Relaxed structures from a DFT study of perovskite LaAlO3; (110) film at +2% biaxial strain

They can include metastable forms, forms that only their symmetry keeps from distorting, and reference structures, such as a clean host or a free molecule. Many lattices were held, and may come from another functional. Learned potentials proposed many of the starting structures, and made any amorphous part.

A crystal, started in the perovskite structure (LaAlO3), loosely relaxed in PBEsol while clamped as a (110) film:
{"group": "Ibam", "cell": {"a": 5.278, "b": 5.452, "c": 7.71}, "sites": [["Al", "4d", 0, 0.5, 0], ["La", "4a", 0, 0, 0.25], ["O", "4b", 0, 0.5, 0.25], ["O", "8j", 0.2147, 0.2144, 0.5]]}

A crystal, started in the perovskite structure (LaAlO3), relaxed in PBEsol while clamped as a (110) film:
{"group": "P-1", "cell": {"a": 5.282, "b": 5.4, "c": 5.4, "alpha": 60.63, "beta": 60.96, "gamma": 60.96}, "sites": [["Al", "1a", 0, 0, 0], ["Al", "1h", 0.5, 0.5, 0.5], ["La", "2i", 0.25, 0.2515, 0.2485], ["O", "2i", 0.2058, 0.74, 0.2945], ["O", "2i", 0.2499, 0.7138, 0.7862], ["O", "2i", 0.2943, 0.2054, 0.7599]]}

A crystal, started in the perovskite structure (LaAlO3), relaxed in r2SCAN+rVV10 while clamped as a (110) film:
{"group": "C2/c", "cell": {"a": 9.338, "b": 5.454, "c": 5.291, "beta": 124.32}, "sites": [["Al", "4d", 0.25, 0.25, 0.5], ["La", "4e", 0, 0.2492, 0.75], ["O", "4e", 0, 0.2202, 0.25], ["O", "8f", 0.2356, 0.4777, 0.2136]]}

A crystal, started in the perovskite structure (LaAlO3), relaxed in LDA while clamped as a (110) film:
{"group": "C2/c", "cell": {"a": 9.248, "b": 5.407, "c": 5.239, "beta": 124.23}, "sites": [["Al", "4d", 0.25, 0.25, 0.5], ["La", "4e", 0, 0.2487, 0.75], ["O", "4e", 0, 0.2183, 0.25], ["O", "8f", 0.2349, 0.4737, 0.2088]]}
